Relaxed point defects in CuLi3Ga4S8 (P-4)

Each is one defect in a periodic cell, named by the atoms that it adds and removes. Nearby atoms may have rearranged, and its site needn't be the most stable one. Unless it was free, the lattice is the bulk crystal's, which may come from another functional.

Cu in place of one S atom (Cu5Ga16Li12S31, charge +3), loosely relaxed in r2SCAN:
64
Lattice="-10.9512 0 0 0 -10.9512 0 -5.4756 -5.4756 10.4105" pbc="T T T"
Cu -10.979 -10.96 0.064
Ga -8.155 -2.693 0.111
Ga -2.808 -2.673 0.1
S -9.556 -9.563 1.241
S -6.966 -6.762 1.204
S -1.356 -6.821 1.202
S -4.021 -9.628 1.262
S -4.073 -4.164 1.299
S -9.559 -4.102 1.268
S -1.44 -1.347 1.325
S -6.882 -1.229 1.286
Li -5.553 -8.219 2.331
Ga -8.27 -10.892 2.537
Ga -8.281 -5.501 2.531
Ga -2.593 -5.437 2.453
Li -5.49 -2.662 2.531
Ga -2.743 -10.941 2.62
Li -10.957 -8.202 2.628
Li -10.949 -2.712 2.668
S -4.177 -6.698 3.815
S -6.962 -4.093 3.828
S -4.09 -12.273 3.927
S -9.567 -12.137 3.902
S -12.359 -9.65 3.921
S -9.561 -6.731 3.939
S -12.348 -4.225 3.919
S -6.792 -9.651 3.965
Ga -5.242 -5.006 4.795
Cu -5.128 -8.373 4.891
Li -8.416 -8.365 5.131
Li -8.292 -13.632 5.216
Ga -5.513 -11.12 5.22
Ga -10.984 -10.925 5.218
Li -13.55 -8.123 5.25
Ga -10.951 -5.464 5.235
Li -13.674 -13.72 5.271
S -6.809 -12.362 6.546
S -12.219 -12.337 6.498
S -4.246 -9.579 6.534
S -9.681 -4.076 6.503
S -9.733 -9.585 6.573
S -12.206 -6.806 6.574
S -4.252 -4.181 6.563
Ga -10.966 -13.687 7.83
Ga -5.525 -13.686 7.848
Li -13.564 -10.982 7.843
Li -8.334 -11.037 7.788
Ga -10.972 -8.198 7.876
Li -13.701 -5.55 7.884
Li -8.384 -5.328 7.978
Ga -5.155 -8.782 8.444
S -12.327 -14.983 9.128
S -15.107 -12.348 9.081
S -6.789 -15.03 9.165
S -9.642 -12.409 9.183
S -7.045 -9.573 9.154
S -12.301 -9.482 9.207
S -15.143 -6.957 9.241
S -9.633 -6.889 9.183
Cu -5.469 -10.842 10.277
Cu -10.954 -16.357 10.377
Ga -13.719 -13.663 10.364
Ga -8.208 -13.703 10.401
Cu -10.946 -10.936 10.391

Cu in place of one S atom (Cu5Ga16Li12S31, charge -1), relaxed in r2SCAN:
64
Lattice="-10.9512 0 0 0 -10.9512 0 -5.4756 -5.4756 10.4105" pbc="T T T"
Cu -5.55 -10.947 0.009
Ga -2.722 -8.188 0.026
Ga -8.521 -8.031 0.047
Ga -8.15 -2.737 0.041
Cu -9.513 -9.861 0.932
S -6.921 -6.727 1.217
S -4.019 -9.622 1.258
S -1.391 -6.794 1.27
S -4.041 -4.163 1.262
S -9.516 -4.118 1.269
S -6.879 -1.393 1.316
S -1.472 -1.403 1.313
Li -10.774 -8.254 2.455
Li -5.592 -8.247 2.534
Ga -8.533 -11.088 2.564
Ga -2.727 -10.926 2.608
Ga -2.724 -5.484 2.587
Ga -8.167 -5.438 2.578
Li -10.923 -2.756 2.648
Li -5.431 -2.73 2.608
S -6.94 -9.761 3.826
S -12.206 -9.702 3.846
S -4.073 -12.193 3.931
S -4.121 -6.76 3.862
S -9.546 -6.739 3.875
S -12.324 -4.224 3.921
S -6.815 -4.181 3.926
S -9.58 -12.446 4.135
Ga -5.543 -10.911 5.148
Li -13.632 -8.215 5.117
Li -13.666 -13.682 5.237
Ga -10.92 -11.029 5.237
Li -8.173 -8.243 5.173
Ga -10.927 -5.5 5.211
Ga -5.445 -5.467 5.21
Li -8.167 -2.866 5.358
S -4.232 -9.5 6.413
S -6.755 -12.315 6.497
S -9.672 -9.571 6.51
S -12.234 -6.851 6.507
S -6.752 -6.812 6.522
S -4.182 -4.097 6.541
S -12.227 -12.325 6.567
S -9.695 -4.179 6.599
Li -13.646 -10.805 7.685
Ga -5.405 -13.579 7.813
Li -8.193 -10.938 7.818
Ga -10.939 -8.199 7.813
Ga -5.458 -8.184 7.8
Ga -10.974 -13.718 7.889
Li -8.169 -5.461 7.911
Li -13.606 -5.403 7.891
S -15.093 -12.101 8.947
S -9.577 -12.377 9.144
S -12.27 -9.506 9.12
S -6.809 -9.472 9.134
S -12.313 -14.893 9.242
S -6.712 -14.927 9.195
S -15.053 -6.895 9.151
S -9.637 -6.889 9.172
Cu -5.753 -5.752 10.196
Cu -10.938 -10.936 10.385
Cu -5.48 -10.911 10.381
Ga -8.254 -8.229 10.403

Cu in place of one S atom (Cu5Ga16Li12S31, charge -3), relaxed in r2SCAN:
64
Lattice="-10.9512 0 0 0 -10.9512 0 -5.4756 -5.4756 10.4105" pbc="T T T"
Cu -5.592 -10.968 0.04
Ga -2.78 -8.136 0.026
Cu -0.095 -5.426 0.017
Ga -8.615 -8.026 0.098
Ga -8.263 -2.554 0.053
Cu -9.351 -10.081 0.687
S -6.965 -6.714 1.224
S -1.534 -1.427 1.233
S -4.052 -9.607 1.255
S -1.404 -6.856 1.333
S -4.099 -4.19 1.304
S -9.543 -4.093 1.28
S -6.832 -1.409 1.428
Li -10.58 -8.453 2.336
Ga -2.754 -10.971 2.556
Ga -8.445 -10.914 2.599
Li -5.587 -8.209 2.562
Ga -2.746 -5.49 2.597
Ga -8.205 -5.422 2.595
Li -5.5 -2.844 2.64
Li -10.94 -2.704 2.613
S -12.168 -9.75 3.728
S -4.063 -12.335 3.799
S -6.87 -9.714 3.894
S -9.553 -6.782 3.885
S -4.121 -6.744 3.889
S -12.311 -4.217 3.899
S -6.843 -4.246 3.999
S -9.572 -12.396 4.093
Li -13.576 -8.251 4.992
Ga -5.426 -10.973 5.06
Li -13.662 -13.683 5.225
Ga -10.941 -11.029 5.206
Ga -10.943 -5.52 5.194
Li -8.052 -8.188 5.306
Ga -5.487 -5.55 5.333
Li -8.191 -2.839 5.329
S -4.019 -9.688 6.135
S -6.743 -12.292 6.425
S -9.733 -9.543 6.485
S -12.291 -6.839 6.487
S -4.196 -4.047 6.538
S -12.223 -12.331 6.562
S -9.696 -4.192 6.57
S -6.551 -6.942 6.69
Li -8.224 -10.937 7.746
Li -13.653 -10.805 7.702
Ga -5.441 -13.539 7.793
Ga -10.995 -8.183 7.817
Li -8.142 -5.584 7.801
Ga -10.954 -13.716 7.892
Li -13.594 -5.305 7.898
Ga -4.878 -8.485 8.166
S -15.156 -12.071 8.974
S -6.89 -14.843 9.069
S -9.621 -12.31 9.143
S -6.969 -9.582 9.154
S -12.336 -9.418 9.158
S -9.676 -6.887 9.16
S -12.281 -14.855 9.26
S -14.907 -6.248 9.596
Cu -6.023 -5.623 10.123
Cu -11.015 -10.889 10.38
Ga -8.324 -8.313 10.36

Cu in place of one S atom (Cu5Ga16Li12S31, charge +2, atomic moments summing to 0.6 μB), loosely relaxed in r2SCAN:
64
Lattice="-10.9512 0 0 0 -10.9512 0 -5.4756 -5.4756 10.4105" pbc="T T T"
Cu -10.975 -10.948 0.053
Ga -8.13 -2.694 0.132
Ga -2.824 -2.67 0.084
S -9.526 -9.575 1.232
S -4.023 -9.627 1.236
S -6.949 -6.79 1.229
S -1.376 -6.785 1.184
S -9.532 -4.124 1.258
S -4.083 -4.147 1.276
S -6.848 -1.252 1.337
S -1.444 -1.344 1.304
Li -5.46 -8.193 2.428
Ga -2.646 -5.428 2.492
Ga -8.225 -10.855 2.575
Ga -2.745 -10.928 2.599
Li -10.964 -8.2 2.574
Ga -8.259 -5.503 2.571
Li -10.917 -2.703 2.63
Li -5.463 -2.744 2.642
S -4.065 -6.762 3.781
S -4.083 -12.228 3.931
S -9.537 -12.142 3.898
S -12.333 -9.658 3.89
S -9.592 -6.762 3.918
S -12.317 -4.195 3.886
S -6.907 -4.21 3.87
S -6.776 -9.587 3.978
Ga -5.551 -5.519 5.119
Ga -5.514 -11.065 5.208
Ga -10.969 -10.932 5.195
Li -8.32 -8.233 5.229
Li -13.587 -8.135 5.168
Cu -5.407 -7.969 5.227
Ga -10.965 -5.471 5.206
Li -2.767 -2.813 5.236
Li -8.243 -2.732 5.175
S -6.786 -12.354 6.527
S -12.222 -12.342 6.473
S -9.723 -9.572 6.543
S -4.279 -9.497 6.49
S -12.234 -6.813 6.542
S -4.29 -4.21 6.506
S -9.689 -4.083 6.487
Ga -10.97 -13.694 7.817
Ga -5.486 -13.725 7.802
Li -13.582 -10.959 7.806
Li -8.321 -11.034 7.766
Ga -10.982 -8.194 7.843
Li -13.738 -5.509 7.838
Li -8.335 -5.346 7.923
Ga -5.151 -8.736 8.421
S -12.322 -14.999 9.119
S -15.095 -12.362 9.061
S -7.03 -9.555 9.141
S -9.63 -6.883 9.143
S -6.79 -15.016 9.153
S -9.646 -12.402 9.161
S -12.297 -9.478 9.192
S -15.111 -6.946 9.262
Cu -5.458 -10.841 10.255
Cu -10.961 -16.383 10.376
Ga -13.698 -13.658 10.36
Ga -8.205 -13.686 10.392
Cu -10.963 -10.945 10.389

Cu in place of one S atom (Cu5Ga16Li12S31, charge -2, atomic moments summing to 0.5 μB), loosely relaxed in r2SCAN:
64
Lattice="-10.9512 0 0 0 -10.9512 0 -5.4756 -5.4756 10.4105" pbc="T T T"
Cu -5.554 -10.951 0.006
Ga -2.728 -8.195 0.002
Ga -8.182 -2.687 0.045
Ga -8.524 -8.047 0.152
Cu -9.579 -9.877 0.922
S -6.884 -6.695 1.246
S -4.02 -9.623 1.255
S -1.399 -6.81 1.269
S -4.059 -4.17 1.273
S -9.516 -4.117 1.269
S -6.906 -1.361 1.326
S -1.488 -1.409 1.257
Li -10.742 -8.311 2.418
Ga -2.714 -10.954 2.577
Ga -8.523 -10.945 2.595
Li -5.573 -8.242 2.552
Ga -2.726 -5.485 2.579
Ga -8.163 -5.428 2.586
Li -10.918 -2.714 2.618
Li -5.467 -2.726 2.594
S -12.214 -9.721 3.836
S -4.054 -12.239 3.892
S -6.853 -9.75 3.885
S -4.108 -6.754 3.876
S -9.549 -6.744 3.869
S -12.312 -4.213 3.894
S -6.822 -4.175 3.954
S -9.568 -12.429 4.122
Li -13.614 -8.221 5.105
Li -13.662 -13.697 5.231
Ga -10.927 -11.045 5.223
Ga -5.455 -10.921 5.162
Li -8.16 -8.253 5.166
Ga -10.932 -5.496 5.196
Ga -5.443 -5.47 5.227
Li -8.17 -2.838 5.378
S -4.136 -9.53 6.421
S -6.721 -12.306 6.491
S -9.696 -9.566 6.5
S -12.25 -6.835 6.501
S -6.726 -6.847 6.514
S -12.229 -12.337 6.568
S -9.702 -4.184 6.59
S -4.178 -4.1 6.552
Li -13.63 -10.839 7.732
Ga -5.419 -13.588 7.831
Li -8.191 -10.942 7.793
Ga -10.96 -8.193 7.805
Ga -5.405 -8.224 7.798
Ga -10.979 -13.731 7.899
Li -8.176 -5.51 7.872
Li -13.637 -5.411 7.941
S -15.091 -12.131 8.975
S -6.808 -14.928 9.102
S -9.59 -12.363 9.139
S -12.284 -9.481 9.133
S -6.82 -9.487 9.119
S -15.115 -6.886 9.173
S -9.65 -6.895 9.159
S -12.318 -14.89 9.257
Cu -5.752 -5.658 10.239
Cu -10.945 -10.917 10.369
Cu -5.489 -10.916 10.378
Ga -8.269 -8.245 10.393

Cu in place of one Ga atom (Cu5Ga15Li12S32, charge -2), relaxed in r2SCAN:
64
Lattice="-10.9512 0 0 0 -10.9512 0 -5.4756 -5.4756 10.4105" pbc="T T T"
Cu -10.934 -10.939 0.026
Cu -5.495 -5.495 0.031
Ga -8.217 -2.741 0.002
S -9.528 -9.63 1.251
S -4.046 -9.625 1.262
S -6.905 -6.803 1.256
S -1.433 -6.807 1.267
S -9.514 -4.142 1.262
S -4.036 -4.142 1.257
S -6.92 -1.339 1.261
S -1.444 -1.338 1.263
Ga -8.292 -10.926 2.533
Li -10.902 -8.256 2.544
Li -5.523 -8.18 2.542
Ga -8.137 -5.501 2.534
Ga -2.739 -10.943 2.584
Ga -2.739 -5.481 2.582
Li -10.942 -2.743 2.578
Li -5.48 -2.735 2.574
S -9.584 -12.248 3.917
S -4.099 -12.227 3.9
S -12.32 -9.686 3.907
S -6.857 -9.694 3.871
S -9.573 -6.734 3.872
S -4.106 -6.743 3.906
S -12.327 -4.204 3.899
S -6.841 -4.178 3.913
Li -13.687 -13.694 5.243
Ga -10.952 -10.981 5.215
Ga -5.504 -10.953 5.189
Li -8.213 -8.216 5.168
Li -2.738 -8.217 5.206
Ga -10.923 -5.479 5.193
Ga -5.473 -5.45 5.211
Li -8.211 -2.743 5.206
S -12.208 -12.331 6.535
S -6.771 -12.32 6.491
S -9.676 -9.576 6.508
S -4.209 -9.587 6.499
S -6.746 -6.855 6.504
S -12.217 -6.847 6.5
S -9.652 -4.113 6.493
S -4.217 -4.101 6.535
Li -8.211 -10.96 7.835
Ga -10.957 -8.213 7.822
Ga -5.466 -8.217 7.821
Li -8.204 -5.473 7.833
Ga -10.975 -13.765 7.871
Ga -5.448 -13.613 7.87
Li -13.719 -11.003 7.872
Li -13.648 -5.428 7.873
S -6.81 -14.987 9.144
S -9.611 -12.392 9.145
S -12.277 -9.519 9.145
S -6.806 -9.515 9.148
S -15.097 -6.909 9.141
S -9.617 -6.912 9.147
S -12.277 -14.992 9.155
S -15.097 -12.382 9.153
Cu -13.695 -13.69 10.404
Ga -8.213 -13.69 10.406
Cu -5.457 -10.974 10.36
Ga -8.213 -8.214 10.403
Cu -10.974 -5.458 10.364

Cu in place of one Ga atom (Cu5Ga15Li12S32, charge -1, atomic moments summing to 0.9 μB), relaxed in r2SCAN:
64
Lattice="-10.9512 0 0 0 -10.9512 0 -5.4756 -5.4756 10.4105" pbc="T T T"
Cu -5.478 -5.47 0.021
Cu -10.947 -0.02 0.024
S -9.525 -9.658 1.202
S -6.897 -6.787 1.206
S -4.033 -9.625 1.271
S -1.444 -6.805 1.266
S -9.523 -4.136 1.253
S -4.035 -4.139 1.264
S -6.904 -1.35 1.256
S -1.445 -1.346 1.27
Ga -8.262 -10.945 2.527
Li -10.903 -8.247 2.523
Li -5.519 -8.185 2.532
Ga -8.162 -5.493 2.521
Ga -2.732 -10.946 2.597
Ga -2.74 -5.478 2.594
Li -10.939 -2.741 2.586
Li -5.477 -2.74 2.589
S -9.58 -12.23 3.908
S -4.098 -12.224 3.904
S -12.307 -9.678 3.899
S -6.859 -9.693 3.861
S -9.568 -6.742 3.86
S -4.112 -6.749 3.9
S -12.324 -4.201 3.899
S -6.851 -4.199 3.9
Li -13.688 -13.695 5.238
Ga -10.955 -10.975 5.22
Ga -5.499 -10.95 5.19
Li -13.686 -8.215 5.209
Li -8.211 -8.218 5.172
Ga -10.927 -5.482 5.186
Ga -5.472 -5.455 5.21
Li -8.216 -2.743 5.207
S -12.215 -12.336 6.546
S -6.758 -12.326 6.5
S -9.676 -9.577 6.507
S -4.207 -9.591 6.508
S -6.749 -6.851 6.502
S -12.218 -6.833 6.511
S -9.677 -4.107 6.506
S -4.217 -4.096 6.543
Li -8.207 -10.957 7.825
Ga -10.955 -8.212 7.813
Ga -5.474 -8.216 7.81
Li -8.21 -5.472 7.823
Ga -10.965 -13.737 7.882
Ga -5.465 -13.638 7.875
Li -13.718 -10.995 7.882
Li -13.657 -5.426 7.885
S -6.819 -14.999 9.149
S -9.601 -12.381 9.148
S -12.28 -9.508 9.142
S -6.817 -9.507 9.145
S -15.098 -6.916 9.134
S -9.61 -6.915 9.141
S -12.253 -14.999 9.213
S -15.122 -12.377 9.194
Cu -13.696 -13.695 10.404
Ga -8.214 -13.693 10.407
Cu -5.486 -10.959 10.363
Ga -13.692 -8.214 10.408
Ga -8.218 -8.213 10.409
Cu -10.934 -5.472 10.369

Ga in place of one S atom (Cu4Ga17Li12S31, charge +1), relaxed in r2SCAN:
64
Lattice="-10.9512 0 0 0 -10.9512 0 -5.4756 -5.4756 10.4105" pbc="T T T"
Ga -2.754 -8.177 0.026
Ga -8.16 -2.763 0.034
Ga -9.418 -9.926 0.953
S -6.945 -6.792 1.217
S -1.442 -6.74 1.228
S -4.031 -9.617 1.256
S -4.07 -4.151 1.261
S -9.516 -4.126 1.265
S -6.881 -1.358 1.283
S -1.465 -1.397 1.301
Li -5.555 -8.247 2.547
Ga -2.742 -10.934 2.592
Ga -2.76 -5.459 2.598
Ga -8.184 -5.445 2.575
Li -10.954 -2.79 2.625
Li -5.424 -2.717 2.609
Ga -8.33 -11.189 2.722
Li -11.129 -7.944 2.759
S -12.205 -9.729 3.83
S -4.08 -12.184 3.927
S -6.931 -9.741 3.861
S -4.124 -6.771 3.861
S -9.523 -6.731 3.91
S -12.329 -4.226 3.921
S -6.809 -4.191 3.885
S -9.595 -12.442 4.087
Li -2.696 -8.236 5.119
Li -13.673 -13.683 5.217
Ga -5.511 -10.922 5.189
Li -8.184 -8.229 5.226
Ga -10.938 -5.487 5.225
Ga -5.449 -5.47 5.192
Ga -10.917 -11.011 5.252
Li -8.151 -2.872 5.321
S -12.238 -12.322 6.545
S -6.761 -12.315 6.499
S -9.663 -9.589 6.52
S -4.228 -9.503 6.453
S -12.226 -6.881 6.486
S -6.755 -6.789 6.529
S -4.184 -4.1 6.522
S -9.684 -4.16 6.581
Li -13.66 -10.832 7.72
Ga -10.941 -13.682 7.83
Ga -5.422 -13.614 7.774
Li -8.184 -10.94 7.838
Ga -10.939 -8.212 7.81
Ga -5.484 -8.167 7.795
Li -13.606 -5.437 7.803
Li -8.194 -5.458 7.904
S -15.104 -12.18 8.996
S -9.598 -12.369 9.144
S -12.278 -9.514 9.131
S -6.796 -9.467 9.136
S -12.275 -14.941 9.166
S -6.723 -14.916 9.205
S -15.033 -6.865 9.168
S -9.634 -6.9 9.163
Cu -5.744 -5.716 10.19
Ga -13.796 -13.523 10.262
Cu -10.957 -10.955 10.399
Cu -5.466 -10.893 10.378
Ga -8.259 -8.243 10.396
Cu -10.966 -5.471 10.403

Ga in place of one S atom (Cu4Ga17Li12S31, charge +3), loosely relaxed in r2SCAN:
64
Lattice="-10.9512 0 0 0 -10.9512 0 -5.4756 -5.4756 10.4105" pbc="T T T"
Cu -5.433 -10.866 0.001
Ga -2.767 -8.181 0.013
Cu -5.454 -5.49 0.001
Ga -9.071 -10.367 0.483
S -1.467 -6.766 1.234
S -7.109 -1.123 1.19
S -4.028 -9.601 1.28
S -6.864 -6.77 1.326
S -4.06 -4.151 1.251
S -9.556 -4.148 1.279
S -1.467 -1.386 1.306
Li -5.453 -2.699 2.504
Ga -2.734 -10.928 2.606
Li -5.457 -8.249 2.599
Li -11.018 -8.116 2.561
Ga -2.763 -5.469 2.6
Ga -8.226 -5.424 2.627
Li -10.994 -2.804 2.592
Ga -7.929 -11.351 3.169
S -4.129 -12.188 3.886
S -12.255 -9.675 3.852
S -9.565 -6.769 3.861
S -4.141 -6.736 3.886
S -12.336 -4.226 3.908
S -6.849 -4.12 3.871
S -9.671 -12.322 4.009
S -6.833 -9.664 4.014
Li -2.717 -8.195 5.132
Ga -10.968 -5.52 5.179
Ga -5.475 -5.425 5.172
Li -2.746 -2.73 5.161
Ga -10.998 -10.903 5.3
Ga -5.377 -10.934 5.31
Li -8.274 -8.181 5.277
Li -8.2 -2.815 5.336
S -12.279 -12.316 6.533
S -6.723 -12.294 6.544
S -4.153 -9.494 6.545
S -12.227 -6.885 6.492
S -6.782 -6.768 6.495
S -9.7 -4.176 6.528
S -4.19 -4.08 6.498
S -9.681 -9.586 6.575
Ga -10.912 -13.67 7.734
Ga -5.555 -8.174 7.745
Li -13.647 -5.46 7.699
Ga -5.451 -13.692 7.794
Li -13.686 -10.885 7.846
Ga -10.958 -8.189 7.838
Li -8.202 -10.949 7.875
Li -8.236 -5.475 7.885
S -12.301 -14.959 9.136
S -9.645 -12.395 9.133
S -6.804 -9.462 9.133
S -15.053 -6.868 9.128
S -6.794 -14.952 9.166
S -15.151 -12.309 9.166
S -12.274 -9.503 9.196
S -9.663 -6.883 9.195
Ga -13.46 -13.322 10.17
Cu -5.794 -5.714 10.178
Cu -5.532 -10.893 10.403
Ga -13.748 -8.304 10.406
Ga -8.259 -8.228 10.401

Ga in place of one S atom (Cu4Ga17Li12S31, charge -1), relaxed in r2SCAN:
64
Lattice="-10.9512 0 0 0 -10.9512 0 -5.4756 -5.4756 10.4105" pbc="T T T"
Ga -8.183 -2.698 0.026
Ga -8.303 -8.173 0.171
Ga -9.712 -9.889 1.134
S -4.016 -9.635 1.231
S -1.45 -6.786 1.171
S -4.078 -4.161 1.234
S -1.499 -1.431 1.224
S -6.837 -6.711 1.259
S -9.496 -4.131 1.255
S -6.865 -1.367 1.296
Ga -2.714 -10.979 2.542
Ga -2.745 -5.474 2.526
Li -5.488 -8.224 2.554
Ga -8.151 -5.437 2.573
Li -10.882 -2.691 2.591
Li -5.448 -2.734 2.604
Ga -8.237 -10.936 2.681
Li -11.123 -8.048 2.651
S -12.233 -9.762 3.847
S -12.296 -4.225 3.827
S -4.038 -12.237 3.902
S -9.538 -6.763 3.852
S -4.067 -6.758 3.866
S -6.811 -4.189 3.94
S -6.738 -9.705 3.952
S -9.483 -12.381 4.07
Li -13.635 -8.263 5.128
Ga -10.886 -11.055 5.211
Ga -5.377 -10.939 5.231
Li -8.161 -8.257 5.175
Ga -10.945 -5.496 5.158
Ga -5.423 -5.485 5.202
Li -13.641 -2.781 5.19
Li -8.134 -2.825 5.369
S -12.227 -12.348 6.518
S -6.662 -12.311 6.516
S -9.677 -9.583 6.491
S -4.097 -9.557 6.524
S -12.241 -6.858 6.457
S -6.7 -6.872 6.488
S -9.71 -4.178 6.523
S -4.154 -4.122 6.523
Ga -10.984 -13.738 7.835
Ga -5.403 -13.658 7.835
Li -8.183 -10.968 7.782
Li -13.626 -10.943 7.823
Ga -10.96 -8.209 7.777
Ga -5.422 -8.219 7.814
Li -8.222 -5.555 7.768
Li -13.635 -5.463 7.878
S -6.9 -14.972 8.986
S -9.624 -12.381 9.096
S -15.05 -12.303 9.081
S -12.285 -9.481 9.122
S -6.8 -9.521 9.105
S -9.631 -6.921 9.115
S -12.282 -14.962 9.205
S -15.119 -6.879 9.175
Ga -8.228 -13.703 10.344
Cu -16.381 -10.931 10.345
Cu -10.947 -10.926 10.325
Cu -5.752 -5.547 10.27
Ga -8.261 -8.266 10.36
Cu -10.967 -5.502 10.388

Ga in place of one S atom (Cu4Ga17Li12S31, charge -3), relaxed in r2SCAN:
64
Lattice="-10.9512 0 0 0 -10.9512 0 -5.4756 -5.4756 10.4105" pbc="T T T"
Ga -2.654 -8.228 0.011
Ga -8.174 -2.704 0.007
Ga -8.416 -8.366 0.185
S -3.993 -9.641 1.241
S -6.867 -6.764 1.227
S -9.49 -4.149 1.24
S -1.47 -1.391 1.192
Ga -10.133 -9.479 1.346
S -1.409 -6.794 1.314
S -4.134 -4.111 1.263
S -6.885 -1.366 1.262
Ga -8.454 -10.746 2.397
Li -5.494 -8.221 2.549
Ga -8.154 -5.49 2.542
Ga -2.768 -5.434 2.544
Ga -2.704 -10.992 2.56
Li -10.902 -2.698 2.557
Li -5.511 -2.71 2.601
Li -11.164 -8.018 2.954
S -4.049 -12.291 3.878
S -6.763 -9.731 3.862
S -9.54 -6.671 3.944
S -4.095 -6.744 3.889
S -12.302 -4.178 3.869
S -6.823 -4.21 3.918
S -9.561 -12.314 3.968
S -12.416 -9.762 4.023
Ga -5.419 -10.942 5.145
Li -8.162 -8.292 5.095
Li -8.166 -13.688 5.215
Ga -10.913 -11.048 5.188
Li -2.759 -8.184 5.24
Ga -5.462 -5.495 5.219
Ga -10.895 -5.383 5.217
Li -13.64 -2.759 5.243
S -6.706 -12.316 6.464
S -9.674 -9.58 6.472
S -4.149 -9.612 6.508
S -6.725 -6.912 6.496
S -12.208 -6.791 6.488
S -9.585 -4.083 6.543
S -4.189 -4.124 6.527
S -12.17 -12.36 6.565
Ga -5.434 -13.626 7.822
Li -13.634 -10.96 7.799
Li -8.18 -10.962 7.777
Ga -5.438 -8.285 7.82
Ga -10.945 -8.202 7.767
Li -8.176 -5.536 7.793
Ga -10.876 -13.711 7.88
Li -13.657 -5.424 7.937
S -6.847 -14.976 9.026
S -15.068 -12.295 9.041
S -12.273 -9.495 9.089
S -15.113 -6.944 9.124
S -9.617 -6.91 9.097
S -12.206 -14.953 9.152
S -9.543 -12.359 9.177
S -6.83 -9.543 9.154
Cu -5.547 -5.561 10.285
Cu -16.396 -10.984 10.37
Cu -10.964 -10.934 10.36
Ga -8.28 -8.244 10.393
Cu -10.978 -5.5 10.383

Ga in place of one S atom (Cu4Ga17Li12S31, charge -2, atomic moments summing to 0.5 μB), loosely relaxed in r2SCAN:
64
Lattice="-10.9512 0 0 0 -10.9512 0 -5.4756 -5.4756 10.4105" pbc="T T T"
Ga -8.182 -2.692 0.021
Ga -8.345 -8.269 0.16
Ga -9.94 -9.656 1.241
S -4.008 -9.631 1.242
S -6.86 -6.735 1.242
S -9.499 -4.135 1.25
S -1.496 -1.406 1.238
S -1.434 -6.783 1.251
S -4.094 -4.144 1.253
S -6.865 -1.373 1.286
Ga -8.331 -10.829 2.524
Ga -2.752 -5.453 2.55
Ga -2.726 -10.974 2.576
Li -5.494 -8.214 2.551
Ga -8.163 -5.464 2.557
Li -10.894 -2.697 2.586
Li -5.476 -2.73 2.606
Li -11.149 -8.082 2.789
S -4.066 -12.257 3.906
S -6.759 -9.699 3.909
S -9.555 -6.72 3.892
S -4.085 -6.747 3.882
S -12.306 -4.195 3.86
S -6.823 -4.2 3.926
S -9.527 -12.331 4.01
S -12.364 -9.746 3.975
Li -8.17 -8.262 5.143
Ga -10.905 -11.04 5.195
Ga -5.42 -10.927 5.197
Li -13.689 -8.205 5.214
Ga -5.449 -5.482 5.213
Ga -10.922 -5.443 5.188
Li -13.649 -2.756 5.228
Li -8.156 -13.72 5.275
S -12.192 -12.35 6.544
S -6.701 -12.306 6.493
S -9.677 -9.578 6.486
S -4.144 -9.571 6.529
S -6.72 -6.882 6.496
S -12.226 -6.812 6.486
S -9.647 -4.124 6.519
S -4.181 -4.116 6.529
Ga -5.427 -13.631 7.831
Li -8.185 -10.954 7.791
Li -13.632 -10.939 7.8
Ga -10.952 -8.201 7.777
Ga -5.438 -8.231 7.831
Li -8.212 -5.536 7.778
Ga -10.922 -13.721 7.855
Li -13.651 -5.437 7.912
S -6.89 -14.963 9.002
S -9.584 -12.361 9.141
S -15.059 -12.29 9.052
S -12.283 -9.481 9.107
S -6.815 -9.523 9.141
S -9.622 -6.915 9.115
S -12.232 -14.957 9.17
S -15.128 -6.895 9.167
Cu -10.961 -10.925 10.347
Cu -5.725 -5.559 10.26
Ga -8.184 -13.693 10.389
Cu -16.392 -10.961 10.36
Ga -8.267 -8.249 10.388
Cu -10.972 -5.497 10.392

Ga in place of one Li atom (Cu4Ga17Li11S32, charge +2), loosely relaxed in r2SCAN:
64
Lattice="-10.9512 0 0 0 -10.9512 0 -5.4756 -5.4756 10.4105" pbc="T T T"
Ga -2.735 -2.747 0.002
S -4.054 -9.598 1.24
S -6.907 -6.825 1.239
S -9.582 -9.565 1.281
S -1.372 -6.86 1.278
S -4.018 -4.185 1.261
S -9.53 -4.143 1.256
S -6.943 -1.288 1.267
S -1.423 -1.332 1.262
Ga -2.765 -10.957 2.507
Ga -8.189 -5.463 2.509
Ga -10.953 -8.214 2.562
Li -5.474 -8.208 2.57
Ga -2.759 -5.461 2.648
Li -10.948 -2.738 2.578
Li -5.472 -2.735 2.593
Ga -8.196 -10.958 2.656
S -12.26 -9.614 3.848
S -9.643 -6.813 3.847
S -9.599 -12.217 3.898
S -4.068 -12.172 3.896
S -6.843 -9.647 3.895
S -4.105 -6.77 3.896
S -12.304 -4.21 3.892
S -6.882 -4.247 3.892
Li -13.675 -13.67 5.195
Ga -5.472 -10.932 5.212
Li -8.186 -8.228 5.232
Li -2.764 -8.202 5.231
Ga -5.483 -5.493 5.21
Li -8.223 -2.759 5.196
Ga -10.872 -10.946 5.269
Ga -11.025 -5.475 5.266
S -12.215 -12.288 6.508
S -6.755 -12.326 6.478
S -4.198 -9.577 6.524
S -9.652 -9.548 6.545
S -12.247 -6.876 6.536
S -6.754 -6.85 6.522
S -9.685 -4.134 6.509
S -4.196 -4.102 6.475
Ga -10.95 -13.688 7.811
Ga -5.471 -13.686 7.767
Li -8.181 -10.955 7.828
Li -13.677 -10.923 7.843
Ga -5.474 -8.211 7.831
Li -13.711 -5.471 7.824
Li -8.215 -5.5 7.842
Ga -10.952 -8.21 7.867
S -12.299 -14.99 9.143
S -6.782 -15.005 9.115
S -15.118 -12.363 9.117
S -9.601 -12.385 9.141
S -12.278 -9.515 9.184
S -6.802 -9.522 9.162
S -15.1 -6.892 9.158
S -9.622 -6.907 9.18
Ga -8.227 -13.757 10.332
Ga -13.68 -13.62 10.331
Cu -10.966 -16.419 10.4
Cu -10.939 -10.961 10.397
Cu -5.467 -10.941 10.395
Ga -13.697 -8.196 10.409
Cu -5.49 -5.48 10.395
